Relaxed surfaces of Y23Ir20 (P-1)

Miller indices refer to the conventional cell with roughly a = 10.8 Å, b = 10.8 Å, c = 10.2 Å, alpha = 84.0°, beta = 58.2°, gamma = 107.5°. A slab's termination, or an adsorbate's site, needn't be the most stable one. Unless it was free, the lattice is the bulk crystal's, which may come from another functional.

A (100) slab (80 Ir and 92 Y atoms), relaxed in r2SCAN:
172
Lattice="10.8353 0 0 -2.3647 20.2595 0 0 0 31.8947" pbc="T T F"
Y 6.51 7.633 7.78
Y 5.429 3.356 8.13
Y 4.154 13.417 8.085
Y 3.106 8.741 8.334
Ir 4.395 6.019 8.436
Ir 2.949 15.88 8.429
Y 2.087 18.91 8.419
Y 2.114 4.154 8.657
Ir 2.084 11.481 8.738
Y 0.854 14.205 8.655
Ir 3.36 1.415 8.754
Y -0.135 9.623 8.881
Y -1.209 19.766 8.908
Ir 1.009 6.913 9.08
Ir -0.08 17.083 9.076
Ir -0.045 2.249 9.438
Y 9.617 4.985 9.356
Ir -1.269 12.389 9.44
Y 8.463 15.185 9.387
Y 8.539 0.354 9.626
Ir 8.49 7.763 9.636
Y 7.367 10.602 9.689
Ir 7.472 17.991 9.767
Ir 6.233 13.292 10.003
Y 5.199 16.092 10.031
Ir 7.475 3.047 10.073
Ir 5.364 8.521 10.225
Y 6.427 5.719 10.355
Y 4.168 11.213 10.533
Ir 4.079 18.737 10.45
Y 5.375 1.112 10.603
Ir 4.22 3.83 10.722
Ir 3.053 13.949 10.701
Y 3.152 6.564 10.908
Y 1.964 16.67 10.916
Ir 2.027 9.29 11.013
Ir 0.879 19.436 11.035
Y 2.1 1.874 11.234
Y 0.896 11.986 11.238
Ir 0.98 4.636 11.372
Ir -0.23 14.762 11.383
Y -0.106 7.403 11.57
Y -1.267 17.564 11.585
Y 9.697 2.668 11.953
Y 8.477 12.855 11.951
Ir 7.438 15.575 12.088
Ir 8.677 5.405 12.164
Y 7.507 8.222 12.303
Y 6.353 18.348 12.305
Ir 7.595 0.75 12.518
Ir 6.377 10.895 12.472
Y 5.245 13.67 12.643
Y 6.456 3.461 12.768
Ir 4.195 16.379 12.857
Ir 5.347 6.24 12.956
Y 4.232 8.956 13.048
Y 3.057 19.083 13.093
Ir 3.102 11.684 13.236
Ir 4.276 1.561 13.298
Y 3.176 4.284 13.426
Y 1.998 14.409 13.404
Ir 2.077 7.015 13.602
Ir 0.895 17.15 13.623
Y 1 9.717 13.78
Y -0.182 19.862 13.81
Ir 1.045 2.338 13.993
Ir -0.146 12.471 13.968
Y -0.068 5.073 14.129
Y -1.267 15.229 14.111
Ir 9.668 7.813 14.319
Ir 8.496 17.952 14.347
Y 9.734 0.398 14.521
Y 8.541 10.533 14.486
Ir 8.62 3.122 14.731
Ir 7.416 13.263 14.697
Y 6.327 16.011 14.837
Y 7.519 5.876 14.871
Ir 6.372 8.604 15.031
Ir 5.209 18.728 15.059
Y 5.271 11.331 15.192
Y 6.465 1.179 15.256
Ir 5.333 3.958 15.441
Ir 4.15 14.083 15.393
Y 4.232 6.678 15.599
Y 3.054 16.794 15.577
Y 2.033 12.107 15.922
Y 3.206 1.999 15.973
Y 1.007 7.428 16.296
Y -0.18 17.572 16.317
Ir 1.089 0.023 16.501
Ir -0.094 10.149 16.453
Y -1.226 12.927 16.639
Y -0.032 2.775 16.702
Ir 8.5 15.638 16.835
Ir 9.702 5.502 16.864
Y 8.555 8.23 17.024
Y 7.383 18.355 17.057
Ir 8.658 0.843 17.197
Ir 7.454 10.984 17.164
Y 7.533 3.573 17.409
Y 6.34 13.708 17.374
Ir 5.214 16.414 17.548
Ir 6.407 6.293 17.576
Y 5.307 9.033 17.766
Y 4.141 19.137 17.783
Ir 5.385 1.635 17.926
Ir 4.194 11.769 17.902
Y 4.239 4.389 18.115
Y 3.056 14.503 18.085
Ir 3.162 7.092 18.292
Ir 1.979 17.216 18.272
Y 2.063 9.822 18.468
Y 0.876 19.956 18.491
Ir 0.963 12.546 18.596
Ir 2.137 2.422 18.659
Y 1.007 5.15 18.847
Y -0.183 15.283 18.802
Ir -0.108 7.866 18.939
Ir -1.321 17.987 19.038
Y -1.217 10.645 19.127
Y -0.006 0.436 19.252
Ir 9.698 3.212 19.422
Ir 8.479 13.356 19.377
Y 8.567 5.884 19.592
Y 7.357 16.018 19.589
Ir 7.397 8.701 19.731
Ir 6.271 18.79 19.807
Y 7.597 1.251 19.944
Y 6.377 11.438 19.942
Y 5.345 6.703 20.324
Y 4.142 16.802 20.31
Ir 4.259 9.47 20.523
Ir 3.105 19.604 20.511
Y 4.343 2.12 20.657
Y 3.139 12.232 20.661
Ir 3.212 4.816 20.882
Ir 1.995 14.929 20.859
Y 2.087 7.542 20.987
Y 0.91 17.696 20.979
Ir 2.186 0.158 21.194
Ir 1.019 10.276 21.173
Y -0.136 12.994 21.291
Y 1.071 2.893 21.362
Ir -1.204 15.628 21.444
Y 9.647 8.387 21.54
Ir -0.125 5.585 21.67
Ir 8.599 11.059 21.822
Ir 9.841 0.814 21.892
Y 8.51 18.274 21.864
Ir 6.237 16.375 22.128
Y 8.707 3.504 22.206
Ir 7.584 6.343 22.258
Y 7.535 13.752 22.269
Ir 6.508 1.717 22.455
Y 6.457 9.121 22.539
Ir 5.284 11.857 22.456
Y 5.247 19.181 22.508
Ir 4.23 7.193 22.814
Ir 2.954 17.283 22.819
Y 5.374 4.483 23.014
Y 4.084 14.6 22.987
Ir 1.879 12.692 23.141
Ir 3.155 2.625 23.157
Y 3.125 9.952 23.238
Y 2.02 20.161 23.24
Ir 0.844 8.087 23.459
Y 0.787 15.456 23.475
Ir -0.074 18.486 23.465
Y 2.133 5.365 23.56
Y 1.085 0.689 23.81
Y -0.19 10.75 23.765
Y 9.565 6.473 24.114

A (010) slab (40 Ir and 46 Y atoms), relaxed in r2SCAN with the first 48 atoms held:
86
Lattice="10.1985 0 0 4.4613 9.1781 0 0 0 34.3342" pbc="T T F"
Y 8.442 5.279 11.883
Ir 7.896 2.388 12.071
Y 11.833 8.677 12.299
Ir 11.293 5.761 12.524
Y 10.73 2.879 12.722
Y 3.93 6.299 13.156
Ir 3.366 3.417 13.354
Y 2.827 0.501 13.579
Ir 6.763 6.79 13.807
Y 6.217 3.899 13.995
Ir 5.668 1.006 14.175
Y 9.592 7.282 14.429
Ir 9.056 4.389 14.649
Y 8.526 1.497 14.823
Ir 12.44 7.782 15.061
Y 11.891 4.889 15.28
Ir 1.15 2.005 15.476
Y 5.103 8.281 15.724
Ir 4.555 5.405 15.917
Y 3.997 2.507 16.11
Ir 7.925 8.794 16.315
Y 7.389 5.902 16.562
Ir 6.841 2.984 16.735
Y 6.289 0.105 16.955
Y 9.68 3.515 17.379
Ir 9.134 0.605 17.575
Y 13.057 6.889 17.804
Ir 2.321 3.995 18.033
Y 1.775 1.085 18.228
Y 5.166 4.495 18.653
Ir 4.614 1.616 18.873
Y 8.527 7.877 19.045
Ir 7.992 4.985 19.292
Y 7.458 2.093 19.498
Ir 11.361 8.374 19.691
Y 10.813 5.497 19.884
Ir 10.305 2.595 20.132
Y 14.224 8.889 20.327
Ir 3.476 5.997 20.547
Y 2.929 3.104 20.784
Ir 2.399 0.212 20.959
Y 6.324 6.497 21.178
Ir 5.787 3.595 21.432
Y 5.237 0.702 21.612
Ir 9.153 6.989 21.8
Y 8.627 4.099 22.028
Ir 8.088 1.183 22.254
Y 11.986 7.48 22.451
Y 12.977 8.261 7.763
Y 1.325 2.438 8.126
Ir 12.666 5.471 8.066
Y 5.155 5.949 8.426
Ir 5.478 8.82 8.507
Y 8.378 8.957 8.844
Y 7.437 3.241 9.274
Ir 7.798 6.189 9.353
Ir 6.789 0.303 9.624
Y 10.659 6.546 9.653
Ir 10.125 3.689 10.08
Y 9.586 0.855 10.336
Ir 13.532 7.178 10.409
Y 2.857 4.315 10.568
Ir 2.279 1.421 10.72
Y 6.17 7.694 11.088
Ir 5.643 4.762 11.161
Y 5.087 1.885 11.384
Ir 9.018 8.182 11.644
Y 10.906 1.73 22.926
Ir 4.569 8.025 23.114
Y 4.024 5.057 23.327
Ir 3.506 2.176 23.576
Y 7.411 8.448 23.686
Ir 6.859 5.555 23.902
Y 6.343 2.661 24.098
Ir 10.293 9.026 24.303
Y 9.782 6.169 24.686
Ir 9.155 3.259 24.752
Ir 12.591 6.571 25.018
Y 8.631 0.351 25.071
Ir 1.386 0.747 25.472
Y 1.836 3.594 25.662
Ir 4.694 3.996 25.861
Y 5.082 6.983 25.894
Y 4.158 1.109 26.234
Ir 7.748 7.239 26.163
Y 7.419 4.566 26.585

A (110) slab (80 Ir and 92 Y atoms), relaxed in r2SCAN:
172
Lattice="17.4524 0 0 5.2371 19.7133 0 0 0 25.8883" pbc="T T F"
Y 18.78 8.961 7.792
Y 8.764 0.698 7.967
Y 11.405 10.596 7.977
Y 1.366 2.665 8.126
Y 3.84 12.529 8.28
Y 11.272 4.743 8.441
Ir 11.637 7.838 8.356
Ir 14.205 17.645 8.373
Y 4.034 6.642 8.536
Y 13.954 14.57 8.477
Ir 3.832 9.669 8.595
Ir 6.854 19.669 8.619
Y 14.18 8.672 8.697
Y 6.499 16.541 8.655
Y 16.748 18.492 8.738
Ir 11.292 1.76 8.789
Ir 13.952 11.624 8.806
Y 4.173 0.756 8.871
Ir 3.943 3.686 8.928
Y 6.644 10.588 8.902
Ir 6.456 13.543 9.009
Y 14.063 2.706 9.121
Ir 13.841 5.664 9.205
Y 16.787 12.56 9.179
Ir 16.53 15.514 9.268
Y 6.728 4.586 9.362
Ir 6.504 7.596 9.417
Y 9.283 14.482 9.382
Ir 9.031 17.463 9.424
Y 16.679 6.483 9.599
Y 9.256 8.465 9.606
Ir 16.834 9.56 9.573
Y 11.859 18.266 9.638
Y 19.376 16.461 9.667
Ir 19.244 19.429 9.666
Ir 6.814 1.596 9.757
Ir 9.375 11.462 9.757
Y 16.698 0.606 9.88
Ir 16.795 3.571 9.917
Ir 19.422 13.565 10.121
Ir 19.357 7.69 10.249
Ir 9.361 5.625 10.271
Ir 11.974 15.453 10.297
Y 19.415 10.699 10.43
Ir 22.042 17.48 10.526
Y 9.385 2.7 10.563
Y 1.99 4.734 10.589
Ir 12.054 9.703 10.638
Y 11.991 12.56 10.579
Ir 14.658 19.539 10.641
Ir 2.027 1.822 10.818
Y 4.623 14.639 10.794
Ir 4.646 11.71 10.897
Y 12.034 6.867 10.972
Y 14.657 16.704 10.993
Ir 12.058 3.854 11.066
Y 4.648 8.749 11.132
Ir 14.693 13.698 11.101
Ir 4.704 5.772 11.224
Y 7.246 18.638 11.18
Y 12.107 0.9 11.347
Y 14.754 10.747 11.326
Ir 7.304 15.67 11.302
Y 4.703 2.82 11.51
Ir 14.76 7.806 11.481
Y 7.331 12.702 11.546
Ir 17.371 17.668 11.543
Ir 7.298 9.767 11.69
Ir 9.938 19.609 11.696
Y 14.706 4.823 11.769
Y 17.339 14.736 11.837
Ir 14.755 1.916 11.902
Y 7.348 6.827 11.983
Ir 17.352 11.811 12.038
Y 9.935 16.682 11.998
Ir 7.338 3.866 12.18
Y 17.355 8.753 12.241
Ir 9.94 13.732 12.211
Y 19.998 18.679 12.247
Y 7.307 0.762 12.408
Ir 17.37 5.853 12.366
Y 9.912 10.61 12.406
Ir 20.008 15.789 12.527
Y 17.411 2.85 12.581
Y 20.047 12.875 12.839
Y 10.042 4.928 12.934
Y 2.642 6.838 13.05
Y 12.648 14.785 12.955
Y 5.279 16.864 13.307
Ir 2.681 3.924 13.362
Y 12.778 9.103 13.483
Ir 5.319 13.86 13.522
Y 15.383 18.952 13.48
Y 2.691 1.035 13.641
Y 5.334 10.96 13.647
Ir 12.749 5.981 13.677
Ir 15.352 15.847 13.708
Y 12.755 3.031 13.89
Ir 5.338 7.902 13.85
Y 15.341 12.886 13.905
Ir 7.934 17.797 13.986
Y 5.351 4.977 14.051
Y 7.983 14.89 14.119
Ir 12.751 0.104 14.192
Ir 15.391 9.946 14.198
Ir 5.319 2.046 14.345
Y 15.359 7.011 14.342
Ir 7.929 11.907 14.407
Y 17.986 16.893 14.379
Y 10.582 18.813 14.542
Ir 15.386 4.043 14.586
Y 7.936 8.966 14.562
Y 15.444 1.075 14.708
Ir 17.985 13.941 14.665
Ir 7.996 6.015 14.787
Y 18.041 10.964 14.756
Ir 10.632 15.859 14.822
Y 8.033 3.009 14.895
Y 10.656 12.846 14.917
Ir 18.043 8.003 14.992
Y 18.067 5.075 15.094
Ir 20.662 17.892 15.07
Ir 8.032 0.174 15.248
Y 10.698 7.153 15.309
Ir 10.636 10.011 15.25
Y 20.7 14.979 15.299
Y 13.305 17.013 15.325
Ir 0.647 2.234 15.363
Y 3.275 9.014 15.458
Ir 10.715 4.26 15.592
Ir 3.332 12.023 15.639
Ir 13.328 14.088 15.617
Ir 3.267 6.148 15.768
Ir 5.895 16.142 15.972
Y 5.991 19.108 16.008
Ir 13.315 8.252 16.132
Ir 15.875 18.117 16.131
Ir 3.445 0.284 16.223
Y 3.313 3.253 16.221
Y 10.83 1.447 16.25
Ir 5.855 10.153 16.316
Y 13.433 11.248 16.282
Y 6.011 13.231 16.289
Ir 13.658 2.25 16.464
Y 13.406 5.231 16.506
Ir 16.185 12.117 16.472
Y 15.962 15.127 16.526
Ir 6.159 4.2 16.621
Y 5.903 7.153 16.709
Ir 8.849 14.049 16.683
Y 8.626 17.008 16.767
Ir 16.233 6.171 16.88
Y 16.045 9.126 16.986
Ir 18.746 16.027 16.96
Y 18.517 18.957 17.017
Ir 8.737 8.089 17.082
Ir 11.398 17.954 17.1
Y 5.941 1.221 17.15
Y 16.19 3.172 17.234
Y 8.509 11.041 17.192
Ir 15.835 0.044 17.269
Ir 18.857 10.045 17.293
Y 8.736 5.144 17.411
Y 18.655 13.071 17.352
Y 11.417 14.97 17.447
Ir 8.485 2.069 17.515
Ir 11.052 11.876 17.532
Y 18.849 7.185 17.608
Y 21.323 17.048 17.763
Y 11.284 9.117 17.911
Y 13.926 19.016 17.921
Y 3.91 10.752 18.096

A (1-10) slab (80 Ir and 92 Y atoms), relaxed in r2SCAN:
172
Lattice="11.2201 0 0 -5.3935 19.5472 0 0 0 31.9095" pbc="T T F"
Y 7.813 9.683 7.767
Y 0.015 11.472 8.135
Y 8.265 1.59 8.214
Ir 2.814 1.847 8.251
Ir 5.851 11.59 8.269
Y 0.327 3.014 8.36
Y 3.277 12.835 8.354
Y 3.328 4.451 8.724
Y 6.3 14.237 8.751
Ir 8.991 4.116 8.97
Ir 0.74 13.987 8.966
Y 6.571 5.642 9.119
Y -1.707 15.499 9.128
Ir 0.895 5.609 9.336
Ir 3.821 15.392 9.339
Y -1.596 6.951 9.366
Y 1.322 16.868 9.352
Ir 4.036 7.031 9.663
Y 1.447 8.4 9.666
Ir -4.258 16.785 9.684
Y 4.412 18.167 9.748
Ir 7.07 8.37 9.885
Y 1.616 0.072 9.978
Ir -1.277 9.878 9.968
Y 4.507 9.851 9.964
Ir -1.194 18.116 9.965
Ir 7.272 0.112 10.233
Y 4.638 1.504 10.309
Ir 1.825 11.255 10.315
Ir 10.151 1.462 10.382
Y 7.463 11.404 10.541
Ir 1.989 2.931 10.851
Ir 4.872 12.724 10.877
Y -0.751 12.76 10.995
Y 7.57 2.959 11.052
Ir 5.013 4.342 11.194
Y -0.603 4.321 11.327
Y 2.298 14.128 11.319
Ir -3.278 14.172 11.252
Ir 8.034 5.799 11.631
Ir -0.253 15.576 11.644
Y 2.432 5.764 11.682
Y 5.352 15.54 11.708
Ir -0.143 7.211 11.913
Ir 2.779 16.977 11.943
Y 5.469 7.179 12.022
Y -2.801 16.986 12.037
Ir 2.87 8.618 12.27
Y 8.534 8.603 12.317
Y 0.236 18.378 12.333
Ir 5.822 18.391 12.307
Ir 3.042 0.286 12.606
Y 0.341 9.987 12.611
Ir 5.924 10.021 12.646
Y 8.699 0.207 12.715
Y 0.494 1.625 12.979
Y 3.366 11.387 12.966
Ir 6.048 1.635 13.072
Ir -2.255 11.42 13.09
Y 3.501 3.043 13.356
Y 6.397 12.833 13.435
Ir 9.111 3.053 13.498
Ir 0.781 12.808 13.462
Ir 0.92 4.477 13.836
Y 6.498 4.475 13.836
Y -1.798 14.244 13.841
Ir 3.82 14.234 13.841
Ir 3.948 5.884 14.195
Y 9.571 5.901 14.16
Y 1.264 15.662 14.167
Ir 6.876 15.656 14.211
Y 1.363 7.324 14.513
Ir 6.986 7.298 14.545
Y 4.283 17.075 14.535
Ir -1.311 17.07 14.564
Ir -1.181 8.692 14.867
Y 4.416 8.703 14.854
Y -3.882 18.485 14.856
Ir 1.731 18.459 14.892
Y 4.556 0.342 15.195
Y 7.471 10.099 15.206
Y 7.624 1.707 15.584
Ir 1.974 1.768 15.566
Y -0.68 11.466 15.587
Ir 4.88 11.522 15.565
Y -0.581 3.174 15.959
Y 2.313 12.918 15.951
Y 2.411 4.626 16.323
Ir 8.072 4.57 16.344
Ir -0.242 14.324 16.344
Y 5.327 14.385 16.326
Y 5.48 5.993 16.703
Y -2.825 15.75 16.715
Ir 2.912 7.4 17.042
Ir 5.827 17.181 17.017
Y 8.535 7.389 17.055
Y 0.22 17.154 17.053
Ir -2.351 18.57 17.345
Y 0.368 8.768 17.396
Ir 5.965 8.795 17.365
Y 3.275 18.564 17.374
Y 0.467 0.43 17.742
Ir 6.076 0.436 17.698
Ir -2.217 10.208 17.714
Y 3.38 10.191 17.75
Y 3.529 1.848 18.068
Ir 9.131 1.858 18.068
Ir 0.811 11.615 18.074
Y 6.453 11.617 18.073
Ir 0.95 3.284 18.447
Ir 3.841 13.039 18.412
Y 6.555 3.259 18.474
Y -1.77 13.049 18.554
Ir 3.986 4.672 18.819
Ir 6.903 14.457 18.838
Y 9.586 4.705 18.943
Y 1.238 14.467 18.931
Y 4.252 15.885 19.195
Y 1.39 6.105 19.299
Ir 7.028 6.071 19.264
Ir -1.31 15.806 19.303
Ir -1.138 7.474 19.64
Y 4.418 7.489 19.593
Ir 1.736 17.248 19.603
Y -3.898 17.261 19.577
Y 7.482 8.913 19.888
Y -0.861 18.654 19.872
Ir 1.874 8.881 19.996
Ir 4.779 18.662 19.967
Y 7.599 0.552 20.202
Y -0.701 10.328 20.228
Ir 1.984 0.516 20.266
Ir 4.918 10.293 20.278
Y 10.653 1.964 20.591
Y 2.335 11.771 20.583
Ir 5.01 1.92 20.658
Ir 7.938 11.75 20.716
Y 2.482 3.333 20.915
Y 5.382 13.133 20.858
Ir 8.08 3.368 21.032
Ir -0.257 13.161 21.059
Y 5.488 4.688 21.368
Ir 2.8 14.63 21.528
Ir -0.094 4.837 21.595
Y -2.907 14.588 21.6
Ir 5.68 15.98 21.676
Ir 3.008 6.214 21.941
Y 8.445 6.241 21.945
Y 0.115 16.02 21.931
Ir -2.469 17.523 21.945
Ir 5.881 7.722 22.025
Y 0.284 7.692 22.243
Ir -2.304 9.061 22.247
Y 3.146 17.472 22.161
Ir 0.596 18.854 22.225
Y 3.327 9.141 22.544
Ir 9.13 0.7 22.571
Ir 0.836 10.483 22.574
Y -4.984 18.771 22.557
Y 3.438 0.593 22.782
Y 6.38 10.45 22.79
Ir 0.991 2.105 22.944
Ir 3.961 11.976 22.94
Y 6.652 1.856 23.158
Y -1.597 11.642 23.186
Y 1.404 13.078 23.549
Y 9.674 3.257 23.556
Ir 7.1 4.502 23.64
Ir -1.083 14.245 23.659
Y 4.686 14.502 23.696
Y 1.717 4.62 23.775
Y 5.139 6.409 24.143

A (102) slab (60 Ir and 69 Y atoms), relaxed in r2SCAN:
129
Lattice="10.8353 0 0 -3.1898 16.7368 0 0 0 30.1128" pbc="T T F"
Y 7.795 3.052 7.753
Y 3.246 7.234 7.932
Y -0.952 11.236 8.117
Ir 1.119 8.935 8.323
Y 5.611 15.437 8.375
Y 4.272 2.7 8.485
Ir 7.672 12.925 8.531
Ir 6.605 0.767 8.598
Y -0.096 6.544 8.592
Ir 2.225 4.751 8.834
Y 6.484 10.568 8.814
Y 2.227 14.833 9.027
Ir 8.838 8.77 9.064
Ir 4.558 12.963 9.204
Y 0.941 2.13 9.274
Ir 3.256 0.247 9.416
Y 7.419 6.273 9.444
Y 3.093 10.467 9.45
Ir 9.515 4.096 9.566
Y -1.187 14.44 9.669
Ir 5.165 8.162 9.772
Ir 0.894 12.324 9.978
Ir 6.431 3.543 10.23
Ir 7.489 16.284 10.268
Y 8.573 1.469 10.436
Y 4.277 5.512 10.547
Ir 2.076 7.488 10.597
Y 0.012 9.552 10.818
Ir 8.616 11.483 10.803
Y 6.533 13.552 11.001
Ir 4.313 15.53 10.993
Y 5.334 0.872 11.139
Ir 3.128 2.869 11.2
Y 0.956 4.891 11.338
Ir -1.217 6.89 11.395
Y 7.452 8.904 11.565
Ir 5.321 10.94 11.595
Y 3.15 12.957 11.728
Ir 1.014 15 11.817
Y 2.045 0.269 11.977
Ir -0.121 2.311 12.147
Y 8.501 4.345 12.212
Y 4.121 8.429 12.369
Y -0.219 12.513 12.575
Y 6.436 16.373 12.959
Ir 7.466 1.671 13.085
Y 5.278 3.655 13.096
Ir 3.126 5.705 13.211
Y 0.928 7.648 13.319
Ir -1.234 9.721 13.418
Y 7.446 11.7 13.537
Ir 5.317 13.747 13.676
Y 3.154 15.754 13.729
Ir 4.209 1.066 13.873
Y 2.02 3.079 13.953
Ir -0.156 5.084 14.107
Y 8.501 7.11 14.163
Ir 6.323 9.11 14.303
Y 4.183 11.158 14.357
Ir 2.018 13.157 14.468
Y -0.139 15.2 14.602
Ir 0.923 0.441 14.756
Y 9.605 2.448 14.926
Ir 7.423 4.469 14.961
Y 5.26 6.49 15.056
Ir 3.097 8.51 15.152
Y 0.914 10.532 15.187
Ir -1.239 12.539 15.357
Y 7.468 14.517 15.511
Ir 5.311 16.56 15.645
Y 6.337 1.821 15.756
Ir 4.197 3.87 15.809
Y 2.019 5.869 15.95
Ir -0.16 7.896 16.006
Y 8.5 9.901 16.16
Ir 6.311 11.914 16.24
Y 4.176 13.963 16.383
Ir 2.013 15.97 16.437
Y 3.073 1.279 16.576
Ir 0.918 3.259 16.695
Y 9.592 5.332 16.793
Ir 7.394 7.275 16.902
Y 5.242 9.325 17.016
Ir 3.053 11.309 17.028
Y 0.894 13.344 17.154
Y 10.739 0.467 17.538
Y 6.399 4.551 17.744
Y 2.019 8.635 17.9
Ir -0.195 10.669 17.966
Y -2.36 12.711 18.136
Ir 6.316 14.717 18.295
Y 7.369 0.023 18.384
Ir 5.199 2.04 18.518
Y 3.067 4.075 18.547
Ir 0.901 6.09 18.718
Y -1.271 8.089 18.775
Ir 7.391 10.111 18.913
Y 5.186 12.108 18.974
Ir 3.017 14.186 19.12
Y 0.797 16.165 19.112
Ir 1.904 1.497 19.31
Y -0.328 3.427 19.294
Ir 8.444 5.492 19.516
Y 6.243 7.468 19.566
Y 1.947 11.511 19.677
Ir -0.159 13.433 19.845
Ir 4.088 9.437 19.883
Ir 9.625 0.656 20.135
Ir 5.354 4.818 20.34
Y -2.318 15.276 20.443
Ir 1.004 8.884 20.547
Y 7.427 2.513 20.663
Y 3.101 6.707 20.669
Ir 7.263 12.733 20.697
Y -1.256 10.85 20.839
Ir 5.962 0.017 20.909
Ir 1.682 4.21 21.049
Y 5.103 14.883 21.085
Y 4.035 2.412 21.299
Ir 8.295 8.229 21.279
Y -0.219 6.436 21.521
Ir 3.915 12.213 21.515
Ir 2.848 0.055 21.582
Y 6.248 10.28 21.628
Y 1.719 14.28 21.738
Ir 9.4 4.045 21.79
Y 0.637 1.744 21.996
Y 7.274 5.745 22.18
Y 2.725 9.928 22.36

A (1-10) slab (40 Ir and 46 Y atoms), relaxed in r2SCAN with the first 41 atoms held:
86
Lattice="10.1985 0 0 -3.2052 10.7526 0 0 0 31.5494" pbc="T T F"
Y 1.756 3.203 11.978
Ir 0.153 8.588 11.967
Ir 1.143 0.321 12.349
Y -0.465 5.709 12.336
Ir 9.104 2.828 12.686
Y 7.512 8.231 12.721
Ir 6.887 5.349 13.06
Y 5.301 10.716 13.071
Y 6.269 2.485 13.442
Ir 4.673 7.844 13.434
Y 4.064 4.975 13.798
Ir 2.438 10.359 13.808
Ir 3.435 2.105 14.163
Y 1.827 7.496 14.15
Ir 1.206 4.598 14.518
Y -0.396 9.986 14.533
Y 0.607 1.751 14.873
Ir -0.998 7.126 14.865
Y 8.565 4.273 15.228
Ir 7.957 1.393 15.595
Y 6.379 6.809 15.581
Y 4.135 9.284 15.955
Y 5.095 1.006 16.329
Ir 3.517 6.422 16.315
Y 2.91 3.541 16.681
Ir 2.274 0.689 17.044
Y 0.669 6.063 17.036
Ir 0.07 3.217 17.391
Y -1.534 8.581 17.377
Ir 8.039 5.71 17.746
Y 9.647 0.318 17.759
Y 7.41 2.839 18.111
Ir 5.831 8.208 18.101
Y 5.206 5.33 18.468
Ir 3.597 10.723 18.476
Ir 4.587 2.466 18.849
Y 2.968 7.852 18.839
Ir 2.371 4.987 19.224
Y 0.757 10.336 19.188
Y 1.741 2.106 19.573
Ir 0.133 7.494 19.56
Y -1.307 4.751 7.756
Y 6.262 7.55 8.138
Ir 7.666 2.313 8.283
Y 3.993 10.262 8.359
Y 4.993 2.002 8.738
Ir 3.645 7.502 8.931
Y 2.884 4.718 9.077
Ir 1.37 10.07 9.328
Y 0.771 7.276 9.382
Ir 2.324 1.875 9.633
Y -1.47 9.753 9.75
Ir 0.154 4.41 9.873
Y 9.68 1.501 10.015
Ir 8.104 6.738 10.006
Ir 5.901 9.309 10.365
Y 7.364 3.906 10.544
Ir 6.84 1.049 10.903
Y 5.214 6.411 10.964
Ir 4.569 3.58 11.219
Y 3.031 8.95 11.308
Ir 2.358 6.06 11.603
Y 3.986 0.704 11.679
Y -0.472 4.609 19.893
Ir -2.06 10.007 19.968
Y 7.474 7.125 20.226
Ir 9.131 1.754 20.283
Y 5.263 9.641 20.611
Ir 6.855 4.26 20.704
Y 6.287 1.424 20.91
Ir 4.633 6.752 21.004
Y 4.023 3.819 21.544
Ir 2.377 9.273 21.502
Ir 3.458 0.893 21.684
Y 1.799 6.321 21.859
Ir 1.079 3.399 21.955
Y -0.454 8.798 22.144
Ir -1.058 5.961 22.234
Y 0.608 0.633 22.556
Ir 6.918 8.583 22.587
Y 8.61 3.148 22.785
Ir 7.834 0.386 22.958
Y 6.46 5.894 23.155
Y 4.249 8.363 23.527
Ir 3.813 5.651 23.607
Y 5.172 0.333 23.697
